Relaxed structures: Pm-3m FeCo(110) on Fm-3m Cs2PtCl6(110)

6 cells of FeCo(110) on 1 of Cs2PtCl6(110), with [1-12] along [1-10]; the film is strained by +3.6% and +3.6% in the plane and −4.0% along its normal. The learned potential PET-MAD placed the film on the substrate, for up to three pairs of terminations. DFT then relaxed up to 6 Å on each side of the interface, with the rest of the substrate held and the rest of the film rigid, and the same atoms of each slab alone.

The interface (36 Cl, 36 Co, 12 Cs, 36 Fe and 6 Pt atoms), relaxed in r2SCAN+rVV10:
126
Lattice="7.1792 0 0 0 10.153 0 0 0 46.08" pbc="T T F"
Cl 1.934 5.071 6.572
Cl 5.24 5.074 6.567
Cs 0.004 2.634 8.23
Cl 3.589 2.735 8.21
Pt 3.588 5.075 8.211
Cl 3.586 7.416 8.207
Cs 0 7.516 8.234
Cl 1.934 5.073 9.882
Cl 5.246 5.074 9.878
Cl 1.645 10.152 10.126
Cl 5.535 10.151 10.127
Pt 0.001 0.001 11.794
Cl 0 2.339 11.794
Cs 3.59 2.548 11.806
Cs 3.593 7.604 11.803
Cl 0 7.816 11.797
Cl 1.654 0 13.451
Cl 5.526 0 13.451
Cl 1.936 5.077 13.733
Cl 5.243 5.077 13.733
Cs 0 2.538 15.387
Cl 3.59 2.738 15.387
Pt 3.59 5.077 15.387
Cl 3.59 7.415 15.387
Cs 0 7.615 15.387
Cl 1.936 5.077 17.041
Cl 5.243 5.077 17.041
Cl 1.654 0 17.323
Cl 5.526 0 17.323
Pt 0 0 18.977
Cl 0 2.339 18.977
Cs 3.59 2.538 18.977
Cs 3.59 7.615 18.977
Cl 0 7.814 18.977
Cl 1.654 0 20.631
Cl 5.526 0 20.631
Cl 1.936 5.077 20.913
Cl 5.243 5.077 20.913
Cs 0.069 2.551 22.52
Cs 0.056 7.617 22.505
Cl 3.666 2.737 22.59
Pt 3.641 5.083 22.597
Cl 3.63 7.43 22.566
Cl 1.982 5.05 24.29
Cl 5.402 5.134 24.295
Cl 1.964 0.01 24.383
Cl 5.849 0.006 24.654
Cs 3.898 2.628 25.995
Cs 3.534 7.589 25.961
Pt 0.452 0.136 26.115
Cl 2.222 0.102 27.671
Cl 6.118 0.501 27.845
Cl 0.797 3.321 28.006
Cl 5.899 6.167 28.009
Fe 6.702 2.16 29.746
Fe 4.407 0.49 29.843
Co 2.036 1.365 29.784
Fe 2.172 4.004 29.782
Co 6.841 4.714 29.794
Fe 4.369 5.53 29.787
Fe 6.949 7.338 29.791
Fe 2.026 8.92 29.755
Co 4.413 3.045 29.919
Co 2.086 6.465 29.917
Co 4.396 8.149 29.924
Co 6.808 9.755 29.913
Fe 0.858 0.518 31.722
Fe 3.216 2.191 31.733
Co 0.847 3.034 31.714
Fe 5.659 3.893 31.726
Fe 0.842 5.569 31.725
Co 5.652 6.413 31.741
Co 5.636 1.343 31.751
Co 3.256 4.739 31.769
Fe 3.249 7.278 31.767
Co 0.85 8.136 31.764
Fe 5.627 8.944 31.768
Co 3.228 9.816 31.754
Fe 4.442 0.506 33.708
Co 2.045 1.348 33.715
Fe 6.836 2.196 33.699
Co 4.443 3.039 33.708
Fe 2.046 3.882 33.701
Co 6.839 4.731 33.711
Fe 4.449 5.578 33.709
Co 2.042 6.42 33.718
Fe 6.837 7.269 33.707
Co 4.441 8.117 33.729
Fe 2.047 8.962 33.715
Co 6.839 9.815 33.718
Fe 0.853 0.502 35.662
Co 5.639 1.349 35.662
Fe 3.247 2.195 35.662
Co 0.853 3.041 35.662
Fe 5.639 3.887 35.662
Co 3.247 4.733 35.662
Fe 0.853 5.579 35.662
Co 5.639 6.425 35.662
Fe 3.247 7.271 35.662
Co 0.853 8.117 35.662
Fe 5.639 8.963 35.662
Co 3.247 9.809 35.662
Fe 4.443 0.502 37.582
Co 2.05 1.349 37.582
Fe 6.836 2.195 37.582
Co 4.443 3.041 37.582
Fe 2.05 3.887 37.582
Co 6.836 4.733 37.582
Fe 4.443 5.579 37.582
Co 2.05 6.425 37.582
Fe 6.836 7.271 37.582
Co 4.443 8.117 37.582
Fe 2.05 8.963 37.582
Co 6.836 9.809 37.582
Fe 0.853 0.502 39.502
Co 5.639 1.349 39.502
Fe 3.247 2.195 39.502
Co 0.853 3.041 39.502
Fe 5.639 3.887 39.502
Co 3.247 4.733 39.502
Fe 0.853 5.579 39.502
Co 5.639 6.425 39.502
Fe 3.247 7.271 39.502
Co 0.853 8.117 39.502
Fe 5.639 8.963 39.502
Co 3.247 9.809 39.502

The strained slab of Pm-3m FeCo(110) alone (36 Co and 36 Fe atoms), relaxed in r2SCAN+rVV10:
72
Lattice="7.1792 0 0 0 10.153 0 0 0 23.04" pbc="T T F"
Fe 5.057 1.057 6.642
Fe 0.271 2.749 6.642
Fe 2.664 4.442 6.642
Fe 5.057 6.134 6.642
Fe 0.271 7.826 6.642
Fe 2.664 9.518 6.642
Co 0.272 0.21 6.671
Co 2.665 1.902 6.671
Co 5.058 3.595 6.671
Co 0.272 5.287 6.671
Co 2.665 6.979 6.671
Co 5.058 8.671 6.671
Fe 1.472 1.051 8.544
Fe 3.865 2.743 8.544
Fe 6.258 4.436 8.544
Fe 1.472 6.128 8.544
Fe 3.865 7.82 8.544
Fe 6.258 9.512 8.544
Co 3.865 0.205 8.569
Co 6.258 1.897 8.569
Co 1.472 3.589 8.569
Co 3.865 5.281 8.569
Co 6.258 6.973 8.569
Co 1.472 8.666 8.569
Co 0.27 0.213 10.524
Fe 5.056 1.059 10.524
Co 2.663 1.905 10.524
Fe 0.27 2.751 10.524
Co 5.056 3.598 10.524
Fe 2.663 4.443 10.524
Co 0.27 5.29 10.524
Fe 5.056 6.135 10.524
Co 2.663 6.982 10.524
Fe 0.27 7.828 10.524
Co 5.056 8.674 10.524
Fe 2.663 9.52 10.524
Co 3.862 0.21 12.48
Fe 1.469 1.056 12.48
Co 6.255 1.902 12.48
Fe 3.862 2.748 12.48
Co 1.469 3.594 12.48
Fe 6.255 4.44 12.48
Co 3.862 5.286 12.48
Fe 1.469 6.132 12.48
Co 6.255 6.979 12.48
Fe 3.862 7.825 12.48
Co 1.469 8.671 12.48
Fe 6.255 9.517 12.48
Co 0.272 0.21 14.399
Fe 5.058 1.056 14.399
Co 2.665 1.902 14.399
Fe 0.272 2.748 14.399
Co 5.058 3.594 14.399
Fe 2.665 4.44 14.399
Co 0.272 5.286 14.399
Fe 5.058 6.132 14.399
Co 2.665 6.979 14.399
Fe 0.272 7.825 14.399
Co 5.058 8.671 14.399
Fe 2.665 9.517 14.399
Co 3.862 0.21 16.319
Fe 1.469 1.056 16.319
Co 6.255 1.902 16.319
Fe 3.862 2.748 16.319
Co 1.469 3.594 16.319
Fe 6.255 4.44 16.319
Co 3.862 5.286 16.319
Fe 1.469 6.132 16.319
Co 6.255 6.979 16.319
Fe 3.862 7.825 16.319
Co 1.469 8.671 16.319
Fe 6.255 9.517 16.319
